Relaxed structures from a DFT study of Cp adsorbed on Al/Ni-terminated NiAl(110) precovered with 12.2 Al per nm²

They can include metastable forms and reference structures, such as a clean host or a free molecule. Learned potentials proposed many of the starting structures, and made any amorphous part.

A slab (Al76C5H5Ni56), relaxed in rev-vdW-DF2 with the first 56 atoms held:
142
Lattice="14.112 0 0 -4.704 11.6418 0 0 0 25" pbc="T T F"
Ni 0 0 6
Ni 7.056 0 6
Al 4.704 0.832 6
Al 11.76 0.832 6
Ni 2.352 1.663 6
Ni 9.408 1.663 6
Al 0 2.495 6
Al 7.056 2.495 6
Ni 4.704 3.326 6
Ni 11.76 3.326 6
Al 2.352 4.158 6
Al 9.408 4.158 6
Ni 0 4.989 6
Ni 7.056 4.989 6
Al -2.352 5.821 6
Al 4.704 5.821 6
Ni 2.352 6.652 6
Ni 9.408 6.652 6
Al 0 7.484 6
Al 7.056 7.484 6
Ni -2.352 8.316 6
Ni 4.704 8.316 6
Al 2.352 9.147 6
Al 9.408 9.147 6
Ni 0 9.979 6
Ni 7.056 9.979 6
Al -2.352 10.81 6
Al 4.704 10.81 6
Ni 3.528 0 8.037
Ni 10.584 0 8.037
Al 1.176 0.832 8.037
Al 8.232 0.832 8.037
Ni 5.88 1.663 8.037
Ni 12.936 1.663 8.037
Al 3.528 2.495 8.037
Al 10.584 2.495 8.037
Ni 1.176 3.326 8.037
Ni 8.232 3.326 8.037
Al -1.176 4.158 8.037
Al 5.88 4.158 8.037
Ni 3.528 4.989 8.037
Ni 10.584 4.989 8.037
Al 1.176 5.821 8.037
Al 8.232 5.821 8.037
Ni -1.176 6.652 8.037
Ni 5.88 6.652 8.037
Al 3.528 7.484 8.037
Al 10.584 7.484 8.037
Ni 1.176 8.316 8.037
Ni 8.232 8.316 8.037
Al -1.176 9.147 8.037
Al 5.88 9.147 8.037
Ni -3.528 9.979 8.037
Ni 3.528 9.979 8.037
Al 1.176 10.81 8.037
Al 8.232 10.81 8.037
Ni 0.012 0.002 10.034
Ni 2.341 1.697 10.043
Ni 9.416 1.688 10.006
Ni 11.767 3.321 10.006
Ni 0.001 4.99 10.04
Ni 9.412 6.641 10.041
Ni -2.344 8.319 10.024
Al 9.4 9.134 10.008
Ni 0.02 9.964 10.05
Ni 7.049 9.967 10.037
Ni 2.35 11.631 10.026
Al 4.688 0.825 10.098
Al 11.76 0.823 10.119
Al -0.007 2.482 10.103
Al 7.044 2.495 10.07
Ni 4.691 3.334 10.107
Al 2.346 4.147 10.101
Al 9.419 4.176 10.094
Ni 7.054 4.969 10.1
Al -2.348 5.823 10.117
Al 4.719 5.82 10.095
Ni 2.367 6.615 10.054
Al 0.012 7.474 10.131
Al 7.044 7.465 10.051
Ni 4.687 8.325 10.071
Al 2.339 9.119 10.1
Al -2.312 10.835 10.075
Al 4.73 10.825 10.083
Al 8.27 0.838 11.992
Al 10.591 2.495 12.012
Al -1.193 4.136 12.016
Al 10.585 7.466 12.046
Ni 8.251 8.304 12.004
Al -1.198 9.121 12.031
Ni -3.566 9.941 11.96
Al 8.221 10.795 12.036
Al 1.188 0.797 12.051
Ni 5.86 1.67 12.118
Al 3.535 2.485 12.148
Ni 8.217 3.332 12.1
Al 1.179 5.813 12.061
Al 8.24 5.792 12.131
Al 3.498 7.485 12.1
Al 5.873 9.137 12.116
Ni 3.571 9.973 12.067
Al 1.237 10.85 12.075
Ni 1.157 3.267 12.23
Al 5.901 4.13 12.192
Ni 3.565 4.969 12.17
Ni 5.97 6.692 12.176
Ni 12.947 1.619 12.285
Ni 10.569 5.017 12.317
Ni -1.199 6.633 12.335
Ni -1.114 11.589 12.305
Ni 5.909 11.586 12.346
Ni 1.16 8.384 12.381
Al 4.745 5.977 14.037
Al 9.371 9.151 14.044
Al 2.295 4.319 14.128
Al -2.56 10.687 14.097
Al 7.324 2.058 14.156
Al 9.525 3.643 14.24
Al 7.123 7.552 14.188
Al 2.616 9.19 14.195
Al 4.814 1.015 14.297
Al -0.33 3.015 14.319
Al 0.312 7.099 14.291
Al 4.204 11.303 14.272
Al 11.285 1.472 14.374
Al -2.014 5.186 14.37
Al -0.008 9.906 14.413
Al 13.765 0.307 14.455
Al -2.226 7.947 14.485
Al 6.816 10.305 14.516
Al 2.131 1.678 14.574
Al 9.592 6.384 14.553
C 2.443 5.406 15.825
C 3.855 6.08 15.86
C 1.416 6.589 15.949
C 3.604 7.483 16.227
C 2.263 7.773 16.287
H 4.398 8.194 16.473
H 4.568 5.598 16.552
H 2.33 4.74 16.697
H 0.658 6.397 16.726
H 1.868 8.697 16.716

A slab (Al76C5H5Ni56), relaxed in rev-vdW-DF2 with the first 56 atoms held:
142
Lattice="14.112 0 0 -4.704 11.6418 0 0 0 25" pbc="T T F"
Ni 0 0 6
Ni 7.056 0 6
Al 4.704 0.832 6
Al 11.76 0.832 6
Ni 2.352 1.663 6
Ni 9.408 1.663 6
Al 0 2.495 6
Al 7.056 2.495 6
Ni 4.704 3.326 6
Ni 11.76 3.326 6
Al 2.352 4.158 6
Al 9.408 4.158 6
Ni 0 4.989 6
Ni 7.056 4.989 6
Al -2.352 5.821 6
Al 4.704 5.821 6
Ni 2.352 6.652 6
Ni 9.408 6.652 6
Al 0 7.484 6
Al 7.056 7.484 6
Ni -2.352 8.316 6
Ni 4.704 8.316 6
Al 2.352 9.147 6
Al 9.408 9.147 6
Ni 0 9.979 6
Ni 7.056 9.979 6
Al -2.352 10.81 6
Al 4.704 10.81 6
Ni 3.528 0 8.037
Ni 10.584 0 8.037
Al 1.176 0.832 8.037
Al 8.232 0.832 8.037
Ni 5.88 1.663 8.037
Ni 12.936 1.663 8.037
Al 3.528 2.495 8.037
Al 10.584 2.495 8.037
Ni 1.176 3.326 8.037
Ni 8.232 3.326 8.037
Al -1.176 4.158 8.037
Al 5.88 4.158 8.037
Ni 3.528 4.989 8.037
Ni 10.584 4.989 8.037
Al 1.176 5.821 8.037
Al 8.232 5.821 8.037
Ni -1.176 6.652 8.037
Ni 5.88 6.652 8.037
Al 3.528 7.484 8.037
Al 10.584 7.484 8.037
Ni 1.176 8.316 8.037
Ni 8.232 8.316 8.037
Al -1.176 9.147 8.037
Al 5.88 9.147 8.037
Ni -3.528 9.979 8.037
Ni 3.528 9.979 8.037
Al 1.176 10.81 8.037
Al 8.232 10.81 8.037
Ni 2.349 1.674 10.04
Ni 11.759 3.325 10.04
Ni -0.007 4.995 10.006
Ni 2.344 6.627 10.006
Ni 9.419 6.618 10.043
Ni -2.363 8.314 10.034
Ni 4.706 8.326 10.025
Ni 0.007 9.99 10.037
Ni 7.036 9.992 10.05
Al -2.344 10.823 10.008
Ni 9.4 11.639 10.024
Al 11.748 0.841 10.131
Al 4.716 0.85 10.051
Ni 9.393 1.701 10.054
Al -0.004 2.493 10.117
Al 7.042 2.495 10.095
Ni 4.706 3.346 10.1
Al 2.341 4.14 10.095
Al 9.414 4.169 10.101
Ni 7.069 4.981 10.108
Al -2.345 5.834 10.104
Al 4.716 5.82 10.07
Al 0 7.492 10.119
Al 7.072 7.49 10.098
Al 2.326 9.132 10.083
Al 9.368 9.122 10.074
Al 4.717 10.838 10.1
Ni 2.369 11.632 10.07
Ni 3.509 0.011 12.004
Al 1.175 0.849 12.046
Al -1.159 4.179 12.016
Al 1.169 5.821 12.012
Al 3.49 7.477 11.991
Al -1.165 9.162 12.036
Ni -3.489 10.016 11.96
Al 8.254 10.835 12.031
Al 8.262 0.829 12.099
Al 3.52 2.523 12.131
Al 10.581 2.502 12.061
Ni 3.544 4.984 12.101
Al 8.225 5.83 12.148
Ni 5.9 6.645 12.12
Al 10.572 7.518 12.051
Al 5.818 9.107 12.075
Ni 3.485 9.983 12.066
Al 1.183 10.82 12.115
Ni 5.789 1.623 12.176
Ni 8.195 3.346 12.169
Al 5.86 4.184 12.192
Ni 10.603 5.048 12.231
Ni 12.958 1.681 12.334
Ni 1.191 3.298 12.318
Ni -1.187 6.696 12.285
Ni 1.148 8.372 12.348
Ni 8.169 8.368 12.303
Ni 5.896 11.573 12.382
Al 7.016 2.338 14.036
Al -2.315 10.806 14.044
Al 9.465 3.995 14.129
Al 9.616 9.27 14.096
Al 4.637 0.763 14.187
Al 2.234 4.673 14.24
Al 4.435 6.259 14.156
Al 4.44 10.767 14.194
Al 11.448 1.217 14.291
Al -2.022 5.3 14.32
Al 6.946 7.302 14.297
Al 2.852 8.654 14.272
Al -0.339 3.129 14.371
Al 0.474 6.843 14.374
Al 7.065 10.052 14.413
Al -0.126 0.368 14.484
Al -2.005 8.008 14.455
Al 0.239 9.652 14.516
Al 2.168 1.931 14.553
Al 9.628 6.636 14.573
C 9.316 2.908 15.826
C 7.905 2.233 15.859
C 10.344 1.725 15.95
C 8.157 0.829 16.225
C 9.498 0.542 16.289
H 7.363 0.117 16.469
H 7.191 2.714 16.55
H 11.103 1.918 16.727
H 9.429 3.575 16.698
H 5.19 11.259 16.716

A slab (Al76C5H5Ni56), relaxed in rev-vdW-DF2 with the first 56 atoms held:
142
Lattice="14.112 0 0 -4.704 11.6418 0 0 0 25" pbc="T T F"
Ni 0 0 6
Ni 7.056 0 6
Al 4.704 0.832 6
Al 11.76 0.832 6
Ni 2.352 1.663 6
Ni 9.408 1.663 6
Al 0 2.495 6
Al 7.056 2.495 6
Ni 4.704 3.326 6
Ni 11.76 3.326 6
Al 2.352 4.158 6
Al 9.408 4.158 6
Ni 0 4.989 6
Ni 7.056 4.989 6
Al -2.352 5.821 6
Al 4.704 5.821 6
Ni 2.352 6.652 6
Ni 9.408 6.652 6
Al 0 7.484 6
Al 7.056 7.484 6
Ni -2.352 8.316 6
Ni 4.704 8.316 6
Al 2.352 9.147 6
Al 9.408 9.147 6
Ni 0 9.979 6
Ni 7.056 9.979 6
Al -2.352 10.81 6
Al 4.704 10.81 6
Ni 3.528 0 8.037
Ni 10.584 0 8.037
Al 1.176 0.832 8.037
Al 8.232 0.832 8.037
Ni 5.88 1.663 8.037
Ni 12.936 1.663 8.037
Al 3.528 2.495 8.037
Al 10.584 2.495 8.037
Ni 1.176 3.326 8.037
Ni 8.232 3.326 8.037
Al -1.176 4.158 8.037
Al 5.88 4.158 8.037
Ni 3.528 4.989 8.037
Ni 10.584 4.989 8.037
Al 1.176 5.821 8.037
Al 8.232 5.821 8.037
Ni -1.176 6.652 8.037
Ni 5.88 6.652 8.037
Al 3.528 7.484 8.037
Al 10.584 7.484 8.037
Ni 1.176 8.316 8.037
Ni 8.232 8.316 8.037
Al -1.176 9.147 8.037
Al 5.88 9.147 8.037
Ni -3.528 9.979 8.037
Ni 3.528 9.979 8.037
Al 1.176 10.81 8.037
Al 8.232 10.81 8.037
Ni 0.019 0.003 10.044
Ni 2.368 1.685 10.045
Ni 9.405 1.678 10.012
Ni 11.766 3.33 10.002
Ni 0.004 5.001 10.021
Ni 2.354 6.619 10
Ni 9.391 6.636 10.049
Ni -2.357 8.319 10.032
Al 9.385 9.136 10.045
Al -2.322 10.831 10.05
Ni 2.342 11.616 10.044
Al 4.715 0.849 10.101
Al 11.772 0.833 10.085
Al 0.011 2.493 10.1
Al 7.042 2.497 10.098
Ni 4.709 3.337 10.118
Al 2.351 4.144 10.1
Al 9.402 4.169 10.095
Ni 7.05 4.975 10.111
Al 4.718 5.823 10.075
Al 11.753 5.83 10.1
Al 0.004 7.496 10.124
Al 7.039 7.475 10.072
Ni 4.681 8.346 10.055
Al 2.317 9.128 10.11
Ni 0.014 9.998 10.061
Ni 7.031 9.974 10.063
Al 4.709 10.822 10.079
Al 8.242 0.824 11.988
Al 10.595 2.502 11.99
Al -1.176 4.157 11.992
Al 1.17 5.833 12.017
Al 3.481 7.486 12.002
Al 10.555 7.485 12.046
Al -1.195 9.124 12.037
Ni -3.519 9.988 11.993
Al 8.242 10.818 12.04
Al 1.212 0.836 12.052
Ni 3.564 5.018 12.105
Al 8.226 5.802 12.15
Ni 5.916 6.639 12.146
Ni 8.182 8.338 12.097
Al 5.829 9.123 12.142
Ni 3.53 9.966 12.124
Ni 12.965 1.649 12.222
Ni 5.843 1.698 12.232
Al 3.528 2.543 12.159
Ni 8.212 3.325 12.179
Al 5.869 4.17 12.24
Ni 10.562 5.016 12.233
Ni -1.22 6.656 12.239
Al 1.229 10.833 12.155
Ni -1.111 11.59 12.155
Ni 5.931 11.636 12.19
Ni 1.184 3.292 12.257
Ni 1.12 8.395 12.476
Al 7.32 2.173 14.139
Al 9.477 9.166 14.073
Al -2.424 10.773 14.106
Al 4.508 11.07 14.091
Al 4.574 0.954 14.216
Al 9.637 3.688 14.225
Al 2.258 4.662 14.215
Al 4.449 6.333 14.171
Al 7.028 7.425 14.239
Al 11.371 1.399 14.284
Al -0.367 3.092 14.314
Al -2.041 5.202 14.308
Al 2.819 8.725 14.265
Al 13.882 0.363 14.426
Al 0.392 6.773 14.366
Al 2.056 1.945 14.548
Al -2.144 7.888 14.467
Al 0.029 9.468 14.513
Al 7.042 10.231 14.53
Al 9.585 6.408 14.57
C 3.393 11.365 15.743
C 5.684 0.409 15.831
C 7.137 0.954 15.765
C 2.53 10.072 15.847
C 1.053 10.509 15.921
H 4.085 11.426 16.599
H 5.168 0.817 16.716
H 7.353 1.56 16.66
H 2.808 9.499 16.748
H 0.595 10.155 16.863

A slab (Al76C5H5Ni56), relaxed in rev-vdW-DF2 with the first 56 atoms held:
142
Lattice="14.112 0 0 -4.704 11.6418 0 0 0 25" pbc="T T F"
Ni 0 0 6
Ni 7.056 0 6
Al 4.704 0.832 6
Al 11.76 0.832 6
Ni 2.352 1.663 6
Ni 9.408 1.663 6
Al 0 2.495 6
Al 7.056 2.495 6
Ni 4.704 3.326 6
Ni 11.76 3.326 6
Al 2.352 4.158 6
Al 9.408 4.158 6
Ni 0 4.989 6
Ni 7.056 4.989 6
Al -2.352 5.821 6
Al 4.704 5.821 6
Ni 2.352 6.652 6
Ni 9.408 6.652 6
Al 0 7.484 6
Al 7.056 7.484 6
Ni -2.352 8.316 6
Ni 4.704 8.316 6
Al 2.352 9.147 6
Al 9.408 9.147 6
Ni 0 9.979 6
Ni 7.056 9.979 6
Al -2.352 10.81 6
Al 4.704 10.81 6
Ni 3.528 0 8.037
Ni 10.584 0 8.037
Al 1.176 0.832 8.037
Al 8.232 0.832 8.037
Ni 5.88 1.663 8.037
Ni 12.936 1.663 8.037
Al 3.528 2.495 8.037
Al 10.584 2.495 8.037
Ni 1.176 3.326 8.037
Ni 8.232 3.326 8.037
Al -1.176 4.158 8.037
Al 5.88 4.158 8.037
Ni 3.528 4.989 8.037
Ni 10.584 4.989 8.037
Al 1.176 5.821 8.037
Al 8.232 5.821 8.037
Ni -1.176 6.652 8.037
Ni 5.88 6.652 8.037
Al 3.528 7.484 8.037
Al 10.584 7.484 8.037
Ni 1.176 8.316 8.037
Ni 8.232 8.316 8.037
Al -1.176 9.147 8.037
Al 5.88 9.147 8.037
Ni -3.528 9.979 8.037
Ni 3.528 9.979 8.037
Al 1.176 10.81 8.037
Al 8.232 10.81 8.037
Ni 9.418 1.69 10.003
Ni 11.756 3.319 10.011
Ni -0.012 4.982 10
Ni 2.386 6.641 10.046
Ni -2.357 8.314 10.034
Al 9.401 9.139 10.021
Ni 7.046 9.957 10.049
Al -2.339 10.823 10.046
Ni 2.353 11.629 10.027
Ni 9.398 11.637 10.043
Al 4.715 0.847 10.08
Al 11.756 0.821 10.117
Ni 2.368 1.674 10.063
Al 0.001 2.481 10.092
Al 7.046 2.498 10.076
Ni 4.707 3.345 10.103
Al 2.353 4.146 10.085
Al 9.409 4.176 10.104
Ni 7.056 4.973 10.107
Al 4.726 5.825 10.129
Al 11.751 5.826 10.106
Ni 9.386 6.64 10.059
Al -0.002 7.484 10.088
Al 7.03 7.456 10.1
Ni 4.698 8.324 10.082
Al 2.341 9.132 10.077
Ni 0.013 9.99 10.058
Al 4.736 10.826 10.076
Al 8.272 0.828 11.981
Al 10.584 2.499 12.013
Al -1.183 4.155 11.99
Al 1.149 5.819 11.978
Al 10.595 7.477 12.047
Ni 8.272 8.328 12.023
Al -1.186 9.151 12.04
Ni -3.551 9.967 12.004
Ni 3.552 9.984 12.029
Al 1.179 0.829 12.054
Ni 8.194 3.311 12.124
Al 3.511 7.489 12.115
Al 5.86 9.134 12.148
Al 1.218 10.837 12.129
Al 8.223 10.808 12.053
Ni -1.16 11.633 12.099
Ni 12.955 1.646 12.237
Ni 5.859 1.675 12.159
Al 3.537 2.513 12.154
Ni 1.181 3.289 12.192
Al 5.89 4.149 12.201
Ni 3.505 4.967 12.174
Al 8.224 5.783 12.173
Ni 1.134 8.35 12.182
Ni 10.578 5.027 12.286
Ni -1.173 6.676 12.254
Ni 5.912 11.593 12.343
Ni 5.947 6.675 12.367
Al 4.583 5.882 14.118
Al 2.571 9.109 14.12
Al 9.444 9.163 14.097
Al -2.441 10.782 14.086
Al 4.736 0.915 14.242
Al 7.344 1.976 14.178
Al 9.53 3.668 14.226
Al 2.051 4.601 14.178
Al 4.218 11.211 14.239
Al -0.338 3.04 14.281
Al -1.911 5.229 14.333
Al 0.545 6.983 14.296
Al 7.153 7.571 14.255
Al 13.839 0.356 14.45
Al 11.316 1.494 14.356
Al -2.051 7.939 14.431
Al 9.75 6.397 14.498
Al 0.039 9.789 14.538
Al 6.893 10.37 14.494
Al 2.16 1.891 14.566
H 4.843 4.114 16.176
C 5.231 5.133 16.207
H 7.422 4.823 16.326
C 4.428 6.349 16.278
C 6.573 5.502 16.351
H 3.345 6.391 16.398
C 6.642 6.923 16.485
C 5.312 7.43 16.47
H 5.02 8.474 16.572
H 7.518 7.481 16.818

A slab (Al76Ni56), relaxed in rev-vdW-DF2 with the first 56 atoms held:
132
Lattice="14.112 0 0 -4.704 11.6418 0 0 0 25" pbc="T T F"
Ni 0 0 6
Ni 7.056 0 6
Al 4.704 0.832 6
Al 11.76 0.832 6
Ni 2.352 1.663 6
Ni 9.408 1.663 6
Al 0 2.495 6
Al 7.056 2.495 6
Ni 4.704 3.326 6
Ni 11.76 3.326 6
Al 2.352 4.158 6
Al 9.408 4.158 6
Ni 0 4.989 6
Ni 7.056 4.989 6
Al -2.352 5.821 6
Al 4.704 5.821 6
Ni 2.352 6.652 6
Ni 9.408 6.652 6
Al 0 7.484 6
Al 7.056 7.484 6
Ni -2.352 8.316 6
Ni 4.704 8.316 6
Al 2.352 9.147 6
Al 9.408 9.147 6
Ni 0 9.979 6
Ni 7.056 9.979 6
Al -2.352 10.81 6
Al 4.704 10.81 6
Ni 3.528 0 8.037
Ni 10.584 0 8.037
Al 1.176 0.832 8.037
Al 8.232 0.832 8.037
Ni 5.88 1.663 8.037
Ni 12.936 1.663 8.037
Al 3.528 2.495 8.037
Al 10.584 2.495 8.037
Ni 1.176 3.326 8.037
Ni 8.232 3.326 8.037
Al -1.176 4.158 8.037
Al 5.88 4.158 8.037
Ni 3.528 4.989 8.037
Ni 10.584 4.989 8.037
Al 1.176 5.821 8.037
Al 8.232 5.821 8.037
Ni -1.176 6.652 8.037
Ni 5.88 6.652 8.037
Al 3.528 7.484 8.037
Al 10.584 7.484 8.037
Ni 1.176 8.316 8.037
Ni 8.232 8.316 8.037
Al -1.176 9.147 8.037
Al 5.88 9.147 8.037
Ni -3.528 9.979 8.037
Ni 3.528 9.979 8.037
Al 1.176 10.81 8.037
Al 8.232 10.81 8.037
Ni 14.108 0.006 10.043
Ni 9.415 1.696 10.002
Ni 11.769 3.323 10.02
Ni -0.01 4.993 10.02
Ni 2.344 6.624 10.002
Ni -2.35 8.312 10.044
Ni 4.699 8.342 10.03
Al 9.396 9.136 10.039
Al -2.342 10.824 10.039
Ni 2.355 11.619 10.03
Al 11.758 0.826 10.12
Al 4.72 0.854 10.078
Ni 2.367 1.678 10.056
Al 0.009 2.492 10.114
Al 7.043 2.494 10.085
Ni 4.704 3.35 10.096
Al 2.349 4.145 10.107
Al 9.41 4.174 10.107
Ni 7.054 4.969 10.096
Al 4.716 5.824 10.086
Al 11.749 5.825 10.116
Ni 9.39 6.64 10.057
Al 0 7.492 10.12
Al 7.039 7.464 10.081
Al 2.322 9.129 10.082
Ni 0.006 9.994 10.052
Ni 7.048 9.966 10.051
Al 4.732 10.832 10.082
Al 8.271 0.83 11.984
Al 10.585 2.493 12.018
Al -1.178 4.16 12.016
Al 1.172 5.829 12.017
Al 3.486 7.489 11.986
Ni -3.529 9.982 12.001
Ni 3.528 9.981 12.031
Ni 3.531 0.007 12.062
Al 1.184 0.843 12.059
Ni 8.185 3.315 12.133
Ni 3.574 5.006 12.137
Al 10.573 7.478 12.059
Ni 8.228 8.316 12.065
Al 5.839 9.116 12.121
Al -1.175 9.155 12.051
Al 1.217 10.845 12.122
Al 8.229 10.807 12.051
Ni 5.859 1.682 12.188
Al 3.552 2.527 12.157
Al 5.879 4.158 12.231
Al 8.203 5.793 12.159
Ni 5.892 6.634 12.192
Ni 12.954 1.641 12.258
Ni 1.218 3.308 12.286
Ni 10.536 5.015 12.294
Ni -1.198 6.681 12.258
Ni 1.147 8.393 12.328
Ni 5.906 11.57 12.329
Al 9.438 9.188 14.083
Al -2.38 10.771 14.082
Al 4.729 0.823 14.241
Al 7.335 1.952 14.197
Al 9.523 3.643 14.24
Al 2.231 4.676 14.237
Al 4.423 6.362 14.203
Al 7.031 7.493 14.241
Al 2.88 8.797 14.224
Al 4.171 11.162 14.218
Al 11.303 1.433 14.344
Al -0.336 3.082 14.326
Al -2.012 5.234 14.331
Al 0.458 6.89 14.346
Al 13.852 0.353 14.451
Al 2.158 1.894 14.55
Al -2.092 7.964 14.45
Al 0.183 9.675 14.498
Al 6.873 10.285 14.494
Al 9.605 6.424 14.553
